Relaxed crystal structures

BaCoSbH2 (P63/mmc), relaxed in r2SCAN:
{"group": "P6_3/mmc", "cell": {"a": 4.418, "c": 10.172}, "sites": [["Ba", "2a", 0, 0, 0], ["Co", "2c", "1/3", "2/3", 0.25], ["Sb", "2d", "1/3", "2/3", 0.75], ["H", "4f", "1/3", "2/3", 0.0964]]}

BaLa2Co (P-3m1), relaxed in r2SCAN:
{"group": "P-3m1", "cell": {"a": 4.15, "c": 9.938}, "sites": [["Ba", "1a", 0, 0, 0], ["La", "2d", "1/3", "2/3", 0.3572], ["Co", "1b", 0, 0, 0.5]]}
